Relaxed structures from a DFT study of an O vacancy near the interface of HfO2/SiO2 on Si(110)

They can include metastable forms and reference structures, such as a clean host or a free molecule. Learned potentials proposed many of the starting structures, and made any amorphous part.

A reaction's end (H6Hf34O129Si122), relaxed in HSE06:
291
Lattice="10.8885 0 0 0 11.549 0 -0.6497 0.8591 35.8661" pbc="T T T"
Si 2.36 5.867 0.195
Si 7.985 6.013 0.293
Si 1.14 7.923 0.336
Si 6.67 7.985 0.277
Si 2.516 9.872 0.261
Si 7.86 10.05 0.348
Si 6.729 3.974 0.364
Si 6.46 0.394 0.535
Si 8.072 2.056 0.525
Si 2.551 2.151 0.473
Si 1.203 0.234 0.576
Si 1.068 3.953 0.552
Si 3.882 5.977 2.099
Si 5.259 7.921 2.196
Si 3.844 9.814 2.242
Si 5.308 4.081 2.28
Si 9.294 5.996 2.286
Si 10.677 7.935 2.293
Si 9.284 9.872 2.279
Si 5.134 0.222 2.408
Si 9.396 2.111 2.43
Si 3.884 2.194 2.388
Si 10.728 0.184 2.468
Si 10.65 4.07 2.455
Si 2.54 6.004 4.124
Si 6.586 0.203 4.249
Si 6.609 4.087 4.23
Si 7.954 6.013 4.214
Si 1.137 7.91 4.218
Si 6.565 7.911 4.172
Si 2.517 9.812 4.215
Si 7.939 9.827 4.214
Si 1.196 0.202 4.331
Si 7.932 2.134 4.261
Si 2.489 2.175 4.278
Si 1.155 4.106 4.316
Si 5.229 4.08 6.132
Si 3.859 5.999 6.102
Si 9.297 6.008 6.143
Si 5.224 7.914 6.106
Si 10.675 7.916 6.148
Si 3.877 9.834 6.147
Si 9.296 9.832 6.149
Si 5.222 0.219 6.152
Si 10.659 0.212 6.183
Si 9.304 2.147 6.184
Si 3.876 2.154 6.167
Si 10.658 4.086 6.219
Si 7.922 6.008 8.045
Si 6.546 7.917 8.041
Si 1.152 0.216 8.064
Si 6.567 0.224 8.071
Si 2.502 2.149 8.08
Si 7.94 2.148 8.112
Si 1.141 4.07 8.135
Si 6.574 4.071 8.057
Si 2.498 5.99 8.057
Si 1.159 7.929 8.055
Si 2.512 9.847 8.081
Si 7.917 9.835 8.072
Si 9.353 6.027 9.901
Si 5.152 7.91 9.945
Si 10.657 11.753 9.938
Si 9.341 2.143 10.025
Si 3.812 2.153 10.032
Si 5.197 4.064 9.965
Si 3.82 5.961 10.019
Si 10.692 7.946 9.965
Si 9.295 9.843 9.985
Si 5.185 11.767 9.972
Si 10.658 4.096 10.062
Si 3.82 9.852 10.059
Si 6.74 4.087 11.733
Si 8.004 6.033 11.772
Si 6.6 7.897 11.766
Si 6.589 11.78 11.832
Si 7.946 2.123 11.92
Si 2.307 2.197 11.885
Si 1.181 7.887 11.874
Si 7.939 9.817 11.921
Si 1.061 11.76 11.863
Si 2.48 5.963 11.996
Si 2.455 9.864 12.034
Si 0.959 4.094 12.111
Si 5.324 4.159 13.503
Si 5.106 0.466 13.603
Si 3.811 2.393 13.603
Si 10.439 11.742 13.636
Si 5.324 8.038 13.697
Si 4.012 6.043 13.813
Si 9.189 5.997 13.775
Si -0.143 7.753 13.767
Si 9.395 9.647 13.808
Si 4.054 9.96 13.808
Si 9.016 1.97 14.023
Si 10.348 3.989 14.086
H 0.411 0.558 14.762
H 5.851 0.702 14.841
H 8.212 6.207 14.88
H 2.399 0.504 15.044
O 6.325 8.352 14.96
O 3.295 2.838 15.137
O 5.635 4.012 15.161
O 0.773 7.664 15.162
O 3.501 5.516 15.319
O 8.73 9.325 15.281
O 8.159 1.525 15.384
O 3.872 9.822 15.453
O 0.189 4.181 15.574
Si 4.13 4.077 15.85
Si 7.254 9.233 15.938
O 0.881 10.149 15.886
O 6.847 10.797 16.116
Si 1.659 11.553 16.2
Si 1.029 8.63 16.424
Si 7.614 0.598 16.621
O 0.706 1.061 16.933
Si 3.505 9.767 17.01
Si -0.133 4.428 17.127
O 2.491 8.489 17.122
O 9.398 5.297 17.335
O 7.197 8.475 17.341
O 2.745 11.153 17.349
O 4.114 3.928 17.433
O 6.54 1.411 17.543
O -0.064 8.395 17.579
O 8.817 11.677 17.605
O 10.492 3.062 17.938
O 1.053 5.224 17.887
O 4.652 9.694 18.146
Si 0.584 1.85 18.316
O 7.091 5.893 18.643
Si 8.681 5.75 18.686
O 1.995 2.304 18.987
O 9.058 7.337 19.05
Si 6.556 1.8 19.12
Si 10.528 8.081 19.115
Hf 6.894 7.931 19.175
O 7.354 3.161 19.345
Hf 3.689 3.716 19.344
Si 1.276 5.559 19.478
Hf 9.159 11.141 19.466
O -0.018 0.949 19.561
O 2.853 5.54 19.73
O 4.829 7.819 19.749
Si 4.294 9.389 19.718
O 5.058 2.054 19.77
O 0.673 7.046 19.773
O 7.764 9.622 19.862
O 7.306 0.605 19.968
O 10.4 9.45 19.968
O 9.021 5.01 20.083
O 2.803 9.737 20.152
O 0.584 4.446 20.411
O 5.053 4.781 20.536
Hf 7.039 4.547 20.727
O 5.304 10.057 20.779
Hf 1.67 1.421 21.036
O 6.783 6.709 21.026
O 3.032 2.931 21.124
Hf 4.585 6.627 21.491
O 9.094 11.29 21.508
Hf 6.979 10.755 21.607
O 3.23 12.005 21.77
Hf 10.15 4.669 21.904
Hf 4.636 2.094 21.968
O 0.777 11.17 21.969
O 6.438 3.053 22.066
O 9.621 7.42 22.082
O 3.171 7.95 22.074
Hf 10.057 9.418 22.205
Hf 2.542 9.976 22.153
O 8.131 5.011 22.526
O 7.87 9.194 22.58
O 5.702 11.999 22.617
O 9.504 2.875 22.677
O 1.065 2.121 22.793
O 3.441 5.557 22.819
Hf 7.816 7.11 22.81
O 1.002 8.759 22.935
O 0.581 5.53 22.981
O 5.689 7.374 23.132
Hf 10.187 0.865 23.213
Hf 1.833 6.959 23.467
O 3.799 2.872 23.719
Hf 7.635 2.896 23.744
O 3.829 10.014 23.774
O 8.279 0.966 23.857
O 9.844 10.481 23.871
O 6.018 4.669 24.457
Hf 4.054 4.805 24.546
Hf 4.924 8.481 24.628
O 6.331 10.116 24.609
Hf 5.01 11.67 24.57
Hf 1.943 2.28 24.722
O 6.106 1.854 24.801
O 8.385 6.701 24.758
O 3.381 7.104 24.854
O 0.232 1.144 24.995
O 3.166 0.767 25.25
O 2.123 4.257 25.272
O 0.728 6.786 25.367
Hf 8.324 10.52 25.392
O 7.992 3.505 25.648
Hf 7.187 5.432 26.015
O 5.906 7.071 26.01
O 9.734 9.188 25.987
Hf 9.839 7.314 26.127
O 8.934 12.007 26.456
O 4.548 9.219 26.587
O 5.28 11.79 26.63
Hf 6.482 2.332 26.742
O 3.93 5.395 26.659
Hf 1.792 5.66 26.808
O 1.632 2.038 26.879
Hf -0.062 12.064 27.041
O 7.394 9.847 27.061
O 4.444 2.551 27.204
O 8.619 6.123 27.333
Hf 3.281 0.79 27.404
O 6.27 4.258 27.41
O 1.764 10.825 27.371
Hf 4.486 7.328 27.456
O 0.178 4.673 27.58
O 2.472 7.531 27.613
Hf 5.753 10.201 27.912
O -0.102 7.415 27.995
Hf 1.145 9.034 28.276
Hf 4.437 4.175 28.425
O 6.855 1.597 28.508
O -0.397 1.756 28.47
O 2.494 4.538 28.475
O -0.464 10.459 28.489
Hf 1.065 3.04 28.697
O 5.357 8.501 28.934
Hf 9.794 5.666 28.99
O 4.933 6.056 29.026
O 4.311 11.425 29.008
O 2.651 1.816 29.262
O 8.274 4.615 29.733
O 8.07 11.276 29.684
Si 9.546 10.644 29.849
Si 7.33 1.139 29.969
O 0.212 4.322 30.142
O 1.763 8.958 30.083
O 4.694 3.279 30.325
O 9.277 9.174 30.36
Hf 4.115 1.123 30.587
O 8.346 2.185 30.632
Hf 5.374 7.223 30.632
O 9.743 6.737 30.654
O 6.042 0.893 30.902
O -0.451 11.499 30.882
O 7.237 7.573 31.011
Si 8.18 3.734 31.073
Si 8.798 7.906 31.208
O 4 8.381 31.389
Si 2.409 8.486 31.506
O 0.434 2.314 31.681
Si 0.058 3.895 31.716
Si 5.2 4.04 31.72
O 4.856 5.59 31.698
O 6.796 3.887 31.882
O 1.789 7.052 31.93
O 9.394 4.079 32.112
O 3.292 11.787 32.137
Si -0.222 0.898 32.152
O 1.094 4.673 32.676
O 2.014 9.519 32.67
O 4.42 3.123 32.829
O 8.975 8.324 32.761
O 9.276 1.102 32.946
O 0.857 11.778 33.132
Si 1.272 6.209 33.195
Si 2.284 11.032 33.151
O -0.197 6.63 33.687
Si 9.558 7.683 34.098
Si 8.933 1.152 34.516
Si 4.329 3.081 34.456
O 2.247 6.425 34.493
O 2.734 10.94 34.719
O 8.118 2.495 34.934
O 2.787 3.09 34.939
O 8.393 6.902 34.9
O 8.134 11.34 34.908
O 5.004 1.713 35.015
O 5.088 4.429 34.963
H 5.12 8.816 34.952
O 10.23 8.841 35.007
O -0.546 1.247 35.257
H -0.528 4.641 35.283

A reaction's end (H4Hf34O129Si122), relaxed in HSE06:
289
Lattice="10.8885 0 0 0 11.549 0 -0.6497 0.8591 35.8661" pbc="T T T"
Si 2.415 5.85 0.193
Si 8.039 5.995 0.322
Si 1.188 7.904 0.338
Si 6.736 7.973 0.294
Si 2.563 9.856 0.263
Si 6.783 3.959 0.392
Si 7.924 10.04 0.364
Si 6.519 0.383 0.546
Si 2.61 2.132 0.499
Si 1.257 0.219 0.597
Si 8.129 2.047 0.555
Si 1.131 3.936 0.569
Si 3.946 5.957 2.104
Si 5.326 7.902 2.209
Si 3.907 9.794 2.243
Si 5.371 4.06 2.308
Si 9.363 5.975 2.306
Si 10.745 7.914 2.309
Si 9.354 9.853 2.294
Si 5.202 0.199 2.424
Si 3.951 2.171 2.409
Si 10.796 0.165 2.497
Si 9.465 2.092 2.454
Si 10.72 4.051 2.476
Si 2.617 5.98 4.136
Si 8.03 5.989 4.235
Si 1.215 7.886 4.232
Si 6.642 7.887 4.183
Si 2.594 9.788 4.224
Si 8.02 9.802 4.235
Si 6.665 0.176 4.263
Si 2.565 2.149 4.3
Si 8.01 2.109 4.288
Si 1.234 4.082 4.334
Si 6.685 4.062 4.256
Si 1.271 0.176 4.36
Si 3.945 5.97 6.114
Si 5.309 7.885 6.117
Si 5.308 0.189 6.171
Si 10.75 0.182 6.228
Si 3.962 2.124 6.182
Si 9.394 2.117 6.207
Si 5.314 4.05 6.164
Si 10.747 4.057 6.242
Si 9.386 5.979 6.159
Si 10.767 7.885 6.172
Si 3.962 9.806 6.152
Si 9.386 9.802 6.17
Si 6.644 7.884 8.043
Si 6.661 0.193 8.089
Si 2.6 2.115 8.097
Si 8.036 2.113 8.137
Si 6.67 4.036 8.089
Si 2.604 5.951 8.079
Si 8.016 5.973 8.06
Si 1.259 7.894 8.08
Si 2.612 9.814 8.094
Si 8.012 9.805 8.094
Si 1.25 11.73 8.117
Si 1.241 4.035 8.155
Si 9.459 5.98 9.906
Si 5.269 7.871 9.95
Si 3.917 2.122 10.041
Si 9.445 2.101 10.046
Si 5.333 4.012 10.026
Si 3.941 5.917 10.038
Si -0.108 7.911 9.985
Si 9.39 9.815 10.011
Si -0.127 11.715 10.008
Si 5.293 11.741 10
Si -0.128 4.055 10.082
Si 3.938 9.814 10.057
Si 6.75 7.842 11.742
Si 6.893 4.002 11.812
Si 8.129 5.969 11.783
Si 2.402 2.171 11.876
Si 1.267 7.855 11.893
Si 8.038 9.804 11.946
Si 1.186 11.722 11.938
Si 6.688 11.757 11.876
Si 8.14 2.036 11.999
Si 2.57 5.929 11.989
Si 2.563 9.816 12.01
Si 1.054 4.064 12.14
Si 5.417 4.105 13.536
Si 5.165 0.427 13.626
Si 3.883 2.356 13.598
Si 5.454 7.963 13.632
Si 4.181 9.871 13.743
Si 4.102 6.002 13.784
Si 9.293 5.978 13.796
Si -0.084 7.777 13.777
Si 9.479 9.675 13.841
Si -0.094 11.668 13.897
Si 9.254 1.885 14.125
Si 10.463 3.984 14.152
H 5.868 0.719 14.875
H 8.297 6.179 14.882
O 6.457 8.283 14.887
O 3.315 2.803 15.112
O 5.657 3.972 15.206
O 0.8 7.82 15.19
O 3.533 5.493 15.275
O 8.777 9.316 15.296
O 8.243 1.491 15.389
O 4.052 9.516 15.363
O 0.258 4.236 15.658
Si 4.127 4.052 15.834
Si 7.279 9.219 15.905
Si 1.019 11.489 15.97
O 6.863 10.785 16.06
O 2.596 11.303 16.346
O 0.3 10.124 16.482
Si 7.61 0.583 16.601
Si 0.865 8.616 16.583
Si 3.384 9.941 16.748
O 0.564 1.153 16.902
O 2.377 8.727 17.128
Si -0.145 4.472 17.194
O 7.119 8.508 17.329
O 4.051 3.943 17.419
O 9.381 5.343 17.351
O 6.523 1.41 17.499
O 8.782 11.656 17.612
O -0.026 7.939 17.713
O 10.426 3.114 17.999
O 1.032 5.223 18.015
O 4.344 10.111 18.043
Si 0.51 1.877 18.319
O 7.025 5.892 18.62
Si 8.612 5.75 18.688
O 1.946 2.286 18.964
Si 6.504 1.814 19.077
O 8.951 7.327 19.133
Hf 6.822 7.948 19.16
O 7.276 3.189 19.31
Hf 3.634 3.716 19.323
Si 10.457 7.971 19.252
Hf 9.123 11.129 19.461
O -0.074 0.957 19.557
Si 1.211 5.513 19.618
O 4.739 7.997 19.596
Si 4.17 9.574 19.584
O 4.996 2.064 19.725
O 2.797 5.576 19.84
O 7.704 9.633 19.843
O 7.272 0.638 19.935
O 0.527 6.936 20.03
O 10.359 9.42 19.96
O 8.966 4.993 20.075
O 2.692 9.836 20.133
O 0.546 4.325 20.482
O 4.987 4.799 20.471
O 5.214 10.221 20.631
Hf 6.958 4.567 20.701
Hf 1.583 1.47 21.043
O 6.642 6.743 20.983
O 2.977 2.95 21.103
Hf 4.432 6.667 21.367
Hf 6.888 10.788 21.544
O 9.016 11.302 21.499
O 3.139 12.045 21.79
Hf 10.058 4.674 21.914
Hf 4.564 2.106 21.96
O 6.359 3.075 22.041
O 3.045 7.984 21.997
O 0.686 11.215 21.977
O 9.497 7.468 22.091
Hf 2.445 10.012 22.134
Hf 9.951 9.447 22.218
O 8.034 5.051 22.496
O 7.74 9.229 22.551
O 5.637 12.011 22.611
O 9.416 2.902 22.695
O 0.985 2.165 22.802
O 3.38 5.599 22.762
Hf 7.684 7.142 22.793
O 0.909 8.796 22.937
O 0.487 5.568 22.969
O 5.56 7.416 23.075
Hf 10.11 0.893 23.229
Hf 1.749 6.992 23.433
O 3.733 2.907 23.694
Hf 7.541 2.917 23.738
O 3.76 10.024 23.744
O 8.205 0.998 23.872
O 9.746 10.505 23.876
O 5.952 4.695 24.439
Hf 3.987 4.857 24.503
Hf 4.85 8.495 24.608
O 6.254 10.123 24.635
Hf 4.947 11.679 24.562
Hf 1.888 2.304 24.714
O 8.296 6.74 24.736
O 6.024 1.878 24.796
O 3.302 7.112 24.813
O 0.178 1.156 24.995
O 3.111 0.79 25.24
O 2.069 4.285 25.245
O 0.661 6.808 25.348
Hf 8.248 10.542 25.411
O 7.921 3.53 25.634
Hf 7.121 5.454 26.001
O 5.833 7.092 25.986
O 9.664 9.21 25.984
Hf 9.772 7.335 26.103
O 8.881 12.028 26.463
O 3.874 5.416 26.639
O 4.47 9.229 26.586
O 5.222 11.81 26.624
Hf 6.422 2.353 26.738
Hf 1.736 5.68 26.784
O 1.582 2.061 26.871
Hf -0.115 12.079 27.042
O 7.338 9.87 27.085
O 4.394 2.566 27.211
O 8.564 6.138 27.311
Hf 3.229 0.811 27.398
O 6.21 4.282 27.401
O 1.715 10.842 27.365
Hf 4.431 7.339 27.453
O 0.128 4.689 27.564
O 2.418 7.543 27.595
Hf 5.677 10.21 27.902
O -0.158 7.437 27.972
Hf 1.098 9.047 28.267
Hf 4.381 4.195 28.424
O 6.833 1.631 28.499
O -0.438 1.771 28.471
O 2.443 4.563 28.458
O -0.505 10.468 28.493
Hf 1.021 3.06 28.691
O 5.313 8.509 28.927
Hf 9.753 5.691 28.971
O 4.883 6.072 29.026
O 4.264 11.444 29.003
O 2.615 1.844 29.255
O 8.246 4.632 29.723
O 8.055 11.308 29.689
Si 9.522 10.667 29.862
Si 7.309 1.167 29.959
O 0.182 4.358 30.126
O 1.734 8.96 30.069
O 4.658 3.307 30.331
O 9.251 9.208 30.401
Hf 4.09 1.149 30.578
O 8.323 2.207 30.636
O 9.708 6.76 30.635
Hf 5.348 7.239 30.63
O 6.014 0.92 30.884
O -0.454 11.518 30.881
O 7.208 7.602 31.024
Si 8.164 3.758 31.069
Si 8.773 7.923 31.222
O 3.981 8.407 31.38
Si 2.388 8.502 31.493
O 0.426 2.339 31.645
Si 0.046 3.92 31.699
Si 5.184 4.062 31.723
O 4.831 5.61 31.703
O 6.781 3.92 31.875
O 1.787 7.062 31.925
Si -0.211 0.923 32.143
O 9.383 4.102 32.103
O 3.3 11.794 32.129
O 1.101 4.676 32.656
O 1.988 9.539 32.651
O 4.438 3.135 32.847
O 8.97 8.304 32.782
O 9.303 1.13 32.961
Si 2.288 11.044 33.142
O 0.877 11.819 33.123
Si 1.292 6.206 33.189
O -0.174 6.621 33.691
Si 9.582 7.67 34.109
Si 8.984 1.154 34.536
Si 4.38 3.075 34.474
O 2.278 6.411 34.481
O 2.751 10.935 34.705
O 8.437 6.877 34.923
O 8.191 11.337 34.921
O 5.064 1.707 35.025
O 8.174 2.497 34.962
O 2.841 3.075 34.964
O 5.142 4.418 34.989
O -0.622 8.824 35.018
H 5.19 8.801 34.966
O -0.495 1.237 35.279
H -0.465 4.618 35.3
